Relaxed structures from a DFT study of interstitial H in amorphous In-Zn oxide (In:Zn = 2:1)

They can include metastable forms and reference structures, such as a clean host or a free molecule. Learned potentials proposed many of the starting structures, and made any amorphous part.

A periodic cell (HIn48O96Zn24, charge +1), relaxed in HSE06:
169
Lattice="13.0532 0 0 0 13.0532 0 0 0 13.0532" pbc="T T T"
Zn 4.545 4.521 0.302
O 6.689 3.678 0.423
O 0.305 7.692 0.357
In 0.926 12.166 0.353
O 5.228 6.324 0.528
O 4.722 11.405 0.53
Zn 10.237 11 0.585
O 5.241 0.937 0.698
Zn 6.54 10.591 0.738
In 11.091 0.835 0.827
O 9.254 12.815 0.835
O 12.598 4.854 0.867
Zn 3.427 7.145 0.945
O 11.985 11.898 0.942
O 2.685 5.381 0.996
In 7.399 5.513 0.979
O 2.409 0.518 1.096
O 12.949 1.633 1.239
O 9.408 4.582 1.151
O 3.326 8.952 1.437
O 7.973 7.49 1.617
O 4.011 3.137 1.719
Zn 5.918 2.47 1.769
O 10.988 7.173 1.835
In 4.142 12.806 2.011
Zn 7.932 0.008 2.2
In 0.042 6.768 2.176
In 12.387 3.38 2.319
Zn 8.885 3.055 2.392
Zn 9.657 8.408 2.36
O 7.123 11.203 2.419
O 1.212 11.462 2.374
O 10.626 2.125 2.495
O 10.255 10.303 2.473
Zn 10.2 5.569 2.675
In 1.001 0.752 2.805
O 7.437 1.815 2.784
In 12.298 10.741 2.845
In 2.743 4.31 2.935
O 6.583 5.445 3.014
O 0.371 8.796 3.043
In 2.473 9.864 3.04
In 6.737 7.516 3.346
O 1.047 2.972 3.493
O 11.903 5.078 3.465
O 1.482 5.91 3.48
O 3.982 11.448 3.522
O 12.317 12.954 3.764
O 9.159 4.363 3.901
O 8.479 8.717 3.921
Zn 5.662 10.57 3.928
O 9.006 12.901 3.947
In 8.756 10.823 3.971
O 2.531 0.817 4.123
Zn 10.664 0.899 4.146
O 5.347 8.679 4.322
O 5.359 0.852 4.56
O 3.551 3.926 4.922
In 7.368 4.814 4.869
O 12.125 10.315 4.941
In 7.345 0.647 5.016
In 0.172 5.269 5.043
O 2.324 9.5 5.041
O 6.95 11.423 5.053
In 0.436 8.69 5.16
Zn 4.879 2.558 5.388
Zn 10.134 3.67 5.437
O 7.104 6.811 5.394
Zn 12.865 12.144 5.419
In 3.713 12.757 5.403
In 1.849 2.307 5.467
O 10.125 1.785 5.793
O 6.745 3.067 5.911
In 8.666 8.143 5.917
O 0.533 6.943 6.119
O 9.271 10.305 6.097
O 11.643 4.554 6.277
In 5.343 7.913 6.336
O 1.516 12.142 6.335
O 1.273 4.109 6.415
O 0.201 1.637 6.638
O 3.51 1.568 6.604
O 8.849 4.823 6.635
O 10.516 7.74 6.558
O 4.437 11.315 6.644
In 3.07 5.044 6.848
In 11.234 10.015 6.855
O 7.974 0.045 6.977
In 2.434 10.282 7.004
In 7.444 10.945 6.965
O 11.588 12.238 7.035
O 4.913 5.978 7.101
O 7.121 8.803 7.248
O 0.341 9.434 7.321
In 10.086 0.582 7.521
In 10.508 5.871 7.558
O 3.887 8.782 7.578
In 12.628 3.301 7.678
In 7.772 3.514 7.743
In 0.427 0.002 7.941
Zn 0.687 7.389 8.038
O 2.267 6.209 8.431
O 3.624 3.763 8.591
In 3.586 1.716 8.694
O 8.831 2.013 8.662
In 4.678 11.579 8.707
Zn 5.205 5.066 8.847
O 2.66 11.39 8.829
O 5.261 0.561 8.851
O 10.973 4.152 8.864
O 12.035 6.728 8.855
O 10.947 9.753 8.871
O 6.793 11.289 8.911
In 7.349 0.427 9.019
Zn 7.585 7.922 8.989
O 9.093 6.671 9.133
O 11.739 1.324 9.229
O 1.697 1.081 9.32
In 3.519 7.769 9.33
O 0.656 3.793 9.403
O 6.638 3.97 9.354
Zn 13.011 9.793 9.406
O 9.332 12.61 9.452
O 1.559 8.577 9.639
O 0.038 11.729 9.576
Zn 9.567 10.735 9.812
In 10.636 7.955 9.937
O 5.824 8.169 9.872
In 2.49 4.739 10.122
In 10.241 2.666 10.24
In 12.293 5.216 10.299
O 4.264 5.976 10.31
O 8.551 9.155 10.298
In 1.992 12.301 10.547
In 6.622 10.011 10.716
In 11.596 12.703 10.653
In 0.429 2.226 10.833
Zn 8.858 5.619 10.818
O 4.731 10.97 10.81
O 7.059 1.041 11.1
O 12.182 8.723 11.111
O 8.769 3.75 11.216
O 1.059 5.877 11.23
O 3.545 0.518 11.328
In 6.732 3.174 11.397
O 11.82 3.5 11.503
O 10.746 6.239 11.564
In 1.124 7.993 11.575
O 10.273 11.37 11.618
O 0.328 0.308 11.713
O 4.653 3.366 11.742
In 5.473 7.109 11.684
O 10.444 1.12 11.819
O 3.368 8.073 11.788
In 8.732 12.927 11.831
O 1.919 3.26 11.887
In 5.378 12.781 11.938
O 7.529 6.426 11.993
H 9.896 9.521 12.056
O 1.847 10.865 12.11
O 7.18 11.576 12.107
O 6.292 9.027 12.61
In 3.678 9.955 12.585
In 3.382 2.013 12.836
Zn 8.061 8.152 12.802
Zn 10.843 4.635 12.877
Zn 1.19 4.827 12.92
Zn 11.466 7.728 12.869
O 9.818 9.037 12.896

A periodic cell (HIn48O96Zn24, charge +1), relaxed in r2SCAN:
169
Lattice="13.0532 0 0 0 13.0532 0 0 0 13.0532" pbc="T T T"
O 9.855 8.856 0.222
Zn 4.56 4.509 0.299
O 0.154 7.826 0.306
O 6.677 3.657 0.446
Zn 10.293 10.766 0.443
In 0.938 12.203 0.351
O 5.197 6.307 0.527
O 4.665 11.437 0.639
Zn 6.464 10.492 0.75
In 11.055 0.752 0.851
Zn 3.436 7.142 0.938
O 11.962 11.841 0.879
O 5.676 0.768 0.957
O 12.554 4.964 0.99
O 2.656 5.381 1.005
In 7.418 5.483 1.013
O 9.13 12.892 0.965
O 2.514 0.55 1.144
O 12.964 1.554 1.187
O 9.452 4.599 1.228
O 3.305 8.93 1.472
O 7.934 7.417 1.631
O 4.008 3.08 1.685
Zn 7.365 0.055 1.771
Zn 5.926 2.554 1.873
In 0.034 6.937 2.139
In 4.217 12.953 2.249
In 12.406 3.305 2.269
Zn 9.68 8.392 2.267
Zn 8.928 3.009 2.413
O 7.084 11.204 2.359
O 1.227 11.512 2.366
O 10.63 2.032 2.51
O 10.273 10.365 2.475
O 11.076 7.139 2.695
In 1.053 0.738 2.8
In 12.293 10.784 2.833
O 7.464 1.786 2.876
In 2.702 4.32 2.907
Zn 10.216 5.484 2.887
H 9.255 0.166 3.008
O 6.428 5.409 3.024
O 0.465 8.893 3.029
In 2.506 9.9 3.099
In 6.675 7.516 3.313
O 1.121 2.904 3.405
O 1.28 5.853 3.431
O 3.976 11.418 3.62
O 11.644 4.421 3.818
O 8.391 8.779 3.844
O 12.386 12.973 3.806
O 8.993 4.31 3.904
Zn 5.72 10.595 3.853
In 8.757 10.866 3.869
O 9.235 12.984 3.953
O 2.533 0.748 4.183
O 5.231 0.856 4.304
Zn 10.921 1.063 4.309
O 5.292 8.742 4.284
In 7.284 0.801 4.88
O 3.511 3.945 4.883
In 7.258 4.829 4.888
O 12.115 10.329 4.946
O 6.999 11.636 4.86
In 0.043 5.274 5.048
In 0.389 8.681 5.147
O 2.291 9.533 5.131
Zn 4.811 2.539 5.28
Zn 10.232 3.779 5.328
O 7.033 6.857 5.378
Zn 12.934 12.104 5.439
In 1.851 2.317 5.454
In 3.724 12.675 5.484
O 6.692 2.962 5.842
In 8.594 8.248 5.849
O 10.22 1.904 5.861
O 9.155 10.418 6.044
O 0.63 6.93 6.111
In 5.284 7.978 6.305
O 1.219 4.114 6.385
O 11.593 4.689 6.429
O 1.576 12.124 6.385
O 3.556 1.553 6.58
O 0.188 1.665 6.627
O 8.756 4.841 6.608
O 10.423 7.822 6.589
O 4.911 11.456 6.697
In 2.966 5.128 6.833
In 11.107 10.06 6.822
In 7.19 11.083 6.844
O 7.888 0.167 6.904
O 11.598 12.277 7.001
O 4.832 6.039 7.096
In 2.259 10.199 7.147
O 7.038 8.899 7.208
O 0.231 9.412 7.338
In 10.012 0.556 7.461
In 10.368 5.926 7.605
O 3.885 8.9 7.607
In 12.548 3.317 7.71
In 7.756 3.455 7.698
In 0.421 0.07 7.956
Zn 0.61 7.402 8.053
O 2.211 6.277 8.464
O 3.556 3.819 8.558
In 3.62 1.768 8.674
O 8.843 2.019 8.69
Zn 5.175 5.06 8.805
O 2.688 11.468 8.794
In 4.715 11.576 8.774
O 10.885 4.205 8.941
O 11.954 6.807 8.865
Zn 7.517 7.99 8.922
O 10.865 9.839 8.856
In 7.359 0.445 9.049
O 5.251 0.582 8.976
O 6.872 11.332 8.965
O 8.984 6.7 9.129
O 1.738 1.121 9.34
O 11.847 1.431 9.311
O 6.544 3.868 9.295
In 3.531 7.807 9.344
O 0.606 3.87 9.411
Zn 12.915 9.826 9.379
O 9.428 12.644 9.38
O 1.581 8.691 9.594
O 0.034 11.757 9.552
Zn 9.466 10.773 9.832
In 10.521 8.047 9.929
O 5.779 8.207 9.861
In 2.44 4.795 10.129
In 10.21 2.7 10.296
In 12.239 5.291 10.316
O 4.267 5.971 10.304
O 8.527 9.138 10.305
In 1.984 12.315 10.552
In 11.554 12.714 10.629
In 0.363 2.255 10.812
Zn 8.825 5.644 10.808
In 6.62 10.027 10.75
O 4.709 10.977 10.867
O 12.188 8.818 11.013
O 7.061 1.036 11.15
O 8.709 3.787 11.239
O 1.022 5.969 11.265
In 6.696 3.165 11.387
O 3.519 0.508 11.461
O 11.789 3.583 11.579
O 10.695 6.312 11.567
In 1.133 8.115 11.553
O 10.204 11.41 11.622
O 0.339 0.312 11.703
In 5.487 7.106 11.685
O 10.428 1.131 11.841
O 4.61 3.326 11.764
O 3.346 8.087 11.815
O 1.826 3.336 11.904
In 8.705 12.94 11.941
O 7.52 6.427 12.006
In 5.357 12.785 12.045
O 1.798 10.832 12.098
O 7.149 11.567 12.175
O 6.307 8.981 12.616
In 3.65 9.983 12.648
Zn 11.42 7.956 12.671
In 3.233 2.074 12.841
Zn 8.144 8.149 12.797
Zn 10.821 4.714 12.924
Zn 1.104 4.908 12.943

A periodic cell (HIn48O96Zn24, charge +1), relaxed in HSE06:
169
Lattice="13.0532 0 0 0 13.0532 0 0 0 13.0532" pbc="T T T"
O 9.872 8.856 0.224
Zn 4.558 4.52 0.308
O 0.158 7.785 0.296
Zn 10.301 10.763 0.444
In 0.916 12.243 0.359
O 6.706 3.652 0.455
O 5.208 6.312 0.507
O 4.684 11.414 0.59
Zn 6.483 10.491 0.717
O 5.676 0.742 0.947
In 11.044 0.746 0.852
Zn 3.443 7.172 0.904
O 11.953 11.846 0.888
O 9.124 12.891 0.946
O 12.561 4.919 0.997
O 2.658 5.396 1.024
In 7.418 5.486 1.014
O 2.517 0.562 1.151
O 12.959 1.508 1.224
O 9.448 4.594 1.226
O 3.3 8.964 1.496
O 7.944 7.411 1.637
O 4.004 3.091 1.673
Zn 7.37 0.044 1.773
Zn 5.92 2.535 1.852
In 0.036 6.952 2.144
In 4.213 12.861 2.135
In 12.422 3.278 2.277
Zn 9.705 8.385 2.27
Zn 8.922 3.002 2.421
O 7.074 11.185 2.351
O 1.212 11.533 2.36
O 10.628 2.022 2.494
O 10.276 10.368 2.497
O 11.088 7.115 2.693
In 1.067 0.726 2.824
O 7.453 1.767 2.884
In 2.695 4.324 2.905
Zn 10.241 5.447 2.877
In 12.281 10.814 2.856
H 9.239 0.136 2.99
O 6.464 5.42 3.034
O 0.44 8.921 3.03
In 2.475 9.926 3.089
In 6.706 7.505 3.324
O 1.14 2.896 3.398
O 1.261 5.851 3.419
O 3.976 11.445 3.594
O 11.659 4.38 3.823
Zn 5.704 10.58 3.84
O 12.391 12.959 3.826
O 9.006 4.296 3.917
O 8.408 8.766 3.854
In 8.74 10.848 3.869
O 9.211 12.957 3.932
O 2.464 0.733 4.267
Zn 10.897 1.037 4.284
O 5.323 8.72 4.284
O 5.239 0.886 4.37
In 7.272 0.78 4.878
O 3.509 3.973 4.878
In 7.289 4.834 4.895
O 6.986 11.615 4.86
In 0.033 5.28 5.032
O 12.107 10.338 4.975
In 0.389 8.717 5.145
O 2.263 9.597 5.112
Zn 4.818 2.576 5.312
Zn 10.237 3.756 5.343
O 7.053 6.851 5.39
In 1.831 2.322 5.475
Zn 12.932 12.112 5.475
In 3.763 12.724 5.471
O 10.206 1.873 5.845
O 6.688 3.021 5.871
In 8.589 8.26 5.858
O 9.143 10.421 6.05
O 0.541 6.957 6.066
In 5.297 7.962 6.29
O 1.222 4.136 6.363
O 11.593 4.699 6.424
O 1.544 12.145 6.458
O 3.546 1.594 6.593
O 8.769 4.836 6.629
O 10.39 7.837 6.631
O 0.185 1.697 6.675
O 4.87 11.481 6.704
In 2.989 5.104 6.818
In 11.094 10.071 6.83
In 7.171 11.081 6.839
O 7.865 0.164 6.889
O 11.57 12.29 7.027
O 4.821 6.052 7.114
In 2.276 10.237 7.134
O 7.027 8.901 7.197
In 9.973 0.547 7.444
O 0.27 9.408 7.361
O 3.859 8.871 7.537
In 10.367 5.924 7.601
In 12.561 3.36 7.703
In 7.749 3.474 7.715
In 0.384 0.092 7.989
Zn 0.595 7.397 8.012
O 2.195 6.267 8.412
O 3.549 3.824 8.568
In 3.611 1.778 8.668
O 8.833 2.019 8.671
Zn 5.164 5.061 8.828
O 2.706 11.415 8.842
In 4.71 11.615 8.781
O 10.898 4.187 8.93
O 11.955 6.782 8.859
Zn 7.523 8.001 8.919
O 10.889 9.843 8.854
O 6.841 11.34 8.941
In 7.354 0.445 9.044
O 5.247 0.608 8.977
O 9 6.709 9.135
O 1.753 1.115 9.349
O 6.551 3.89 9.309
In 3.532 7.787 9.261
O 11.859 1.415 9.363
O 0.604 3.869 9.408
Zn 12.957 9.828 9.384
O 9.386 12.652 9.373
O 1.628 8.658 9.635
O 0.042 11.766 9.577
Zn 9.496 10.784 9.83
In 10.54 8.047 9.888
O 5.765 8.204 9.853
In 2.414 4.818 10.096
In 10.216 2.688 10.285
In 12.221 5.278 10.315
O 4.226 6.005 10.295
O 8.525 9.16 10.27
In 1.993 12.33 10.557
In 6.62 10.025 10.732
In 11.58 12.726 10.662
In 0.368 2.265 10.812
Zn 8.832 5.645 10.816
O 4.726 10.977 10.865
O 12.205 8.778 10.988
O 7.068 1.035 11.143
O 8.714 3.773 11.208
O 1.008 5.935 11.257
In 6.712 3.162 11.398
O 3.537 0.503 11.484
In 1.139 8.052 11.55
O 11.789 3.573 11.563
O 10.701 6.298 11.564
O 10.224 11.428 11.613
O 0.348 0.335 11.711
In 5.484 7.12 11.677
O 4.642 3.322 11.784
O 10.425 1.133 11.852
O 1.839 3.324 11.898
O 3.33 8.066 11.92
In 8.714 12.941 11.926
O 7.513 6.418 12.003
In 5.376 12.778 12.012
O 1.809 10.897 12.123
O 7.163 11.571 12.143
Zn 11.425 7.942 12.646
O 6.343 8.976 12.587
In 3.613 9.987 12.646
In 3.25 2.081 12.833
Zn 8.156 8.131 12.804
Zn 10.836 4.704 12.931
Zn 1.12 4.893 12.953

A periodic cell (HIn48O96Zn24, charge -1), relaxed in r2SCAN:
169
Lattice="13.0532 0 0 0 13.0532 0 0 0 13.0532" pbc="T T T"
O 9.844 8.942 0.228
Zn 4.516 4.534 0.288
O 0.124 7.849 0.309
In 0.97 12.136 0.345
O 6.67 3.689 0.427
O 5.181 6.323 0.515
Zn 10.205 10.871 0.471
O 4.718 11.372 0.585
O 5.286 0.958 0.708
In 11.111 0.776 0.782
O 11.991 11.844 0.848
O 9.288 12.801 0.784
Zn 3.461 7.177 0.948
O 12.566 4.983 1.006
O 2.626 5.448 1.028
O 2.508 0.463 1.139
In 7.396 5.496 1.063
Zn 6.29 10.232 1.139
O 12.966 1.644 1.164
O 9.465 4.622 1.207
O 3.123 8.965 1.349
O 3.981 3.176 1.708
O 8.073 7.341 1.686
Zn 5.867 2.529 1.798
Zn 7.947 0.139 2.082
In 0.021 6.947 2.137
H 5.778 8.927 2.137
In 4.359 12.807 2.155
In 12.34 3.331 2.293
Zn 9.691 8.444 2.296
O 7.125 11.469 2.287
O 10.563 2.057 2.405
Zn 8.878 3.058 2.354
O 1.17 11.528 2.395
O 10.223 10.407 2.508
In 1.021 0.763 2.744
O 11.078 7.176 2.734
O 7.389 1.878 2.778
In 12.232 10.822 2.835
In 2.679 4.374 2.921
Zn 10.16 5.544 2.871
O 6.353 5.51 3.027
O 0.42 8.908 3.012
In 2.438 9.912 3.041
In 6.548 7.664 3.274
O 1.069 2.99 3.407
O 1.267 5.909 3.467
O 3.888 11.433 3.609
O 12.281 13.017 3.735
O 11.596 4.477 3.819
O 8.33 8.818 3.833
In 8.563 10.903 3.813
O 8.961 4.333 3.872
O 8.932 12.983 3.949
Zn 10.603 0.932 4.112
O 2.426 0.876 4.171
O 5.201 0.851 4.36
O 5.112 8.597 4.61
Zn 5.206 10.482 4.727
In 7.224 4.858 4.841
In 7.22 0.71 4.918
O 3.491 3.983 4.911
O 12.157 10.37 4.945
In 0.015 5.296 5.058
In 0.387 8.688 5.128
O 2.287 9.504 5.072
O 6.835 11.446 5.06
Zn 4.793 2.566 5.291
Zn 10.218 3.752 5.29
In 1.773 2.397 5.446
O 7.082 6.858 5.36
Zn 12.84 12.225 5.395
In 3.538 12.807 5.447
O 10.157 1.872 5.758
O 6.673 2.986 5.826
In 8.666 8.194 5.777
O 9.28 10.375 5.991
O 0.552 6.954 6.129
O 1.488 12.171 6.332
O 1.206 4.169 6.429
O 11.587 4.637 6.428
In 5.389 7.842 6.503
O 4.398 11.272 6.511
O 3.486 1.626 6.585
O 0.156 1.696 6.641
O 8.78 4.845 6.596
O 10.478 7.79 6.571
In 11.197 10.055 6.811
O 7.905 0.134 6.923
In 3.016 5.065 6.889
In 7.541 11 6.944
In 2.356 10.253 7.033
O 11.584 12.3 7.017
O 4.922 5.906 7.159
O 7.186 8.836 7.244
O 0.312 9.44 7.324
In 10.018 0.604 7.42
In 10.401 5.909 7.601
In 7.765 3.453 7.654
In 12.578 3.335 7.752
O 3.985 8.937 7.752
In 0.416 0.078 7.945
Zn 0.661 7.41 8.057
O 2.266 6.261 8.476
O 3.571 3.759 8.618
In 4.715 11.393 8.649
In 3.634 1.697 8.7
O 8.875 2.028 8.651
O 5.239 0.443 8.76
O 10.927 9.825 8.83
O 2.684 11.481 8.755
Zn 5.201 4.987 8.885
O 12 6.794 8.869
O 6.825 11.259 8.892
In 7.325 0.439 9.014
O 10.935 4.214 8.961
Zn 7.605 7.947 8.953
O 9.052 6.657 9.157
O 1.722 1.126 9.331
O 11.87 1.431 9.31
O 6.553 3.756 9.277
O 9.343 12.622 9.35
In 3.529 7.796 9.419
Zn 12.979 9.83 9.364
O 0.649 3.87 9.454
O 0.068 11.759 9.541
O 1.554 8.638 9.615
Zn 9.552 10.768 9.828
In 10.57 8.041 9.923
O 5.865 8.159 9.861
In 2.504 4.741 10.207
In 10.228 2.711 10.278
In 12.284 5.301 10.342
O 4.306 5.947 10.336
O 8.6 9.139 10.269
In 2.025 12.322 10.523
In 11.623 12.723 10.635
In 6.678 9.998 10.764
O 4.72 10.906 10.801
In 0.402 2.257 10.854
Zn 8.882 5.656 10.873
O 12.205 8.834 11.015
O 7.053 1.073 11.078
O 8.727 3.787 11.226
O 3.593 0.501 11.338
O 1.069 5.942 11.303
In 6.704 3.176 11.392
O 11.819 3.591 11.594
O 10.74 6.332 11.587
In 1.127 8.092 11.58
O 10.29 11.411 11.563
O 0.375 0.307 11.719
O 4.605 3.377 11.734
In 5.55 7.104 11.686
O 3.369 8.077 11.729
O 10.451 1.153 11.773
In 8.734 12.938 11.81
O 1.887 3.284 11.963
O 7.556 6.427 12.041
O 1.824 10.819 12.048
O 7.2 11.591 12.02
In 5.413 12.718 12.002
O 6.335 8.983 12.611
In 3.684 9.966 12.551
Zn 11.4 8.056 12.683
In 3.379 1.975 12.875
Zn 10.85 4.74 12.933
Zn 8.14 8.153 12.904
Zn 1.122 4.847 12.975

A periodic cell (HIn48O96Zn24, charge -1), relaxed in HSE06:
169
Lattice="13.0532 0 0 0 13.0532 0 0 0 13.0532" pbc="T T T"
O 9.859 8.944 0.219
Zn 4.534 4.532 0.297
O 0.132 7.816 0.304
In 0.934 12.166 0.335
O 6.686 3.696 0.443
O 5.176 6.329 0.491
Zn 10.207 10.871 0.465
O 4.736 11.335 0.544
O 5.257 0.918 0.704
In 11.09 0.775 0.781
O 9.282 12.792 0.752
Zn 3.469 7.187 0.943
O 11.981 11.856 0.857
O 12.569 4.943 1.01
O 2.622 5.455 1.05
O 2.471 0.48 1.112
In 7.406 5.504 1.069
O 12.944 1.612 1.193
O 9.457 4.604 1.217
Zn 6.27 10.171 1.157
O 3.121 8.984 1.343
O 3.977 3.169 1.693
O 8.079 7.349 1.674
Zn 5.871 2.491 1.77
In 4.251 12.744 2.041
Zn 7.946 0.077 2.072
In 0.025 6.942 2.137
H 5.729 8.855 2.137
In 12.341 3.311 2.303
Zn 9.716 8.418 2.284
O 7.193 11.377 2.271
O 10.558 2.041 2.404
Zn 8.86 3.033 2.379
O 1.169 11.535 2.373
O 10.253 10.381 2.518
O 11.091 7.138 2.719
In 1.011 0.753 2.76
O 7.379 1.815 2.762
In 12.239 10.833 2.845
In 2.674 4.359 2.917
Zn 10.175 5.5 2.873
O 6.394 5.54 3.035
O 0.42 8.914 3.013
In 2.423 9.921 3.022
In 6.571 7.667 3.288
O 1.075 2.975 3.397
O 1.25 5.892 3.456
O 3.889 11.462 3.575
O 12.289 12.997 3.749
O 11.605 4.442 3.832
In 8.591 10.85 3.809
O 8.956 4.309 3.894
O 8.363 8.776 3.851
O 8.938 12.929 3.95
Zn 10.596 0.913 4.108
O 2.41 0.871 4.185
O 5.233 0.885 4.523
O 5.139 8.601 4.623
Zn 5.174 10.49 4.724
In 7.212 0.567 4.909
O 3.478 3.99 4.906
In 7.241 4.884 4.854
In 0.01 5.303 5.049
O 12.16 10.366 4.956
In 0.408 8.712 5.123
O 2.289 9.547 5.053
O 6.847 11.393 5.06
Zn 10.217 3.741 5.319
In 1.772 2.411 5.441
Zn 4.818 2.611 5.382
O 7.085 6.861 5.391
Zn 12.838 12.218 5.42
In 3.552 12.849 5.458
O 10.182 1.851 5.76
In 8.661 8.183 5.801
O 6.62 3.166 5.934
O 9.282 10.36 6.005
O 0.508 6.975 6.097
O 1.212 4.188 6.409
O 11.601 4.652 6.43
O 1.483 12.19 6.364
In 5.383 7.853 6.508
O 4.376 11.298 6.509
O 3.448 1.652 6.604
O 8.823 4.861 6.619
O 10.461 7.8 6.601
O 0.174 1.722 6.663
In 11.199 10.05 6.812
O 7.902 0.108 6.912
In 3.017 5.066 6.885
In 7.548 10.976 6.95
In 2.361 10.279 7.028
O 11.569 12.31 7.031
O 4.882 5.946 7.177
O 7.182 8.832 7.25
O 0.334 9.446 7.32
In 9.994 0.603 7.412
In 10.419 5.914 7.605
In 12.592 3.361 7.74
In 7.767 3.527 7.699
O 3.959 8.926 7.736
In 0.398 0.099 7.954
Zn 0.649 7.413 8.034
O 2.251 6.261 8.458
O 8.849 2.039 8.63
O 3.573 3.771 8.625
In 4.709 11.439 8.65
In 3.616 1.716 8.696
O 5.234 0.481 8.758
O 10.946 9.826 8.824
O 2.693 11.463 8.776
Zn 5.183 5.019 8.899
O 12.001 6.782 8.875
O 6.797 11.267 8.863
In 7.32 0.442 9.001
O 10.945 4.201 8.952
Zn 7.614 7.952 8.963
O 9.073 6.669 9.166
O 1.727 1.129 9.334
O 11.872 1.426 9.331
O 6.606 3.889 9.333
O 9.311 12.631 9.335
O 0.645 3.874 9.443
In 3.511 7.802 9.405
Zn 12.995 9.844 9.367
O 0.075 11.778 9.545
O 1.544 8.623 9.627
Zn 9.578 10.78 9.825
In 10.579 8.046 9.902
O 5.865 8.156 9.865
In 2.476 4.77 10.175
In 10.234 2.704 10.266
In 12.265 5.288 10.34
O 4.266 5.975 10.343
O 8.601 9.162 10.251
In 2.028 12.344 10.518
In 11.647 12.745 10.649
In 0.405 2.273 10.846
In 6.671 9.999 10.751
O 4.725 10.908 10.789
Zn 8.882 5.652 10.873
O 12.2 8.812 11.008
O 7.065 1.093 11.06
O 8.755 3.777 11.23
O 3.603 0.494 11.343
O 1.048 5.922 11.296
In 6.732 3.188 11.405
O 10.313 11.438 11.543
O 11.825 3.581 11.578
O 10.744 6.314 11.589
In 1.109 8.047 11.567
O 0.376 0.335 11.713
In 5.553 7.112 11.68
O 3.344 8.092 11.726
O 10.449 1.159 11.774
O 4.645 3.362 11.753
In 8.744 12.947 11.78
O 1.902 3.285 11.938
O 7.206 11.619 11.945
O 7.549 6.417 12.04
In 5.422 12.713 11.976
O 1.826 10.881 12.055
In 3.649 9.974 12.521
O 6.36 8.982 12.59
Zn 11.402 8.03 12.672
In 3.391 1.987 12.848
Zn 10.85 4.724 12.937
Zn 8.153 8.144 12.894
Zn 1.135 4.838 12.979
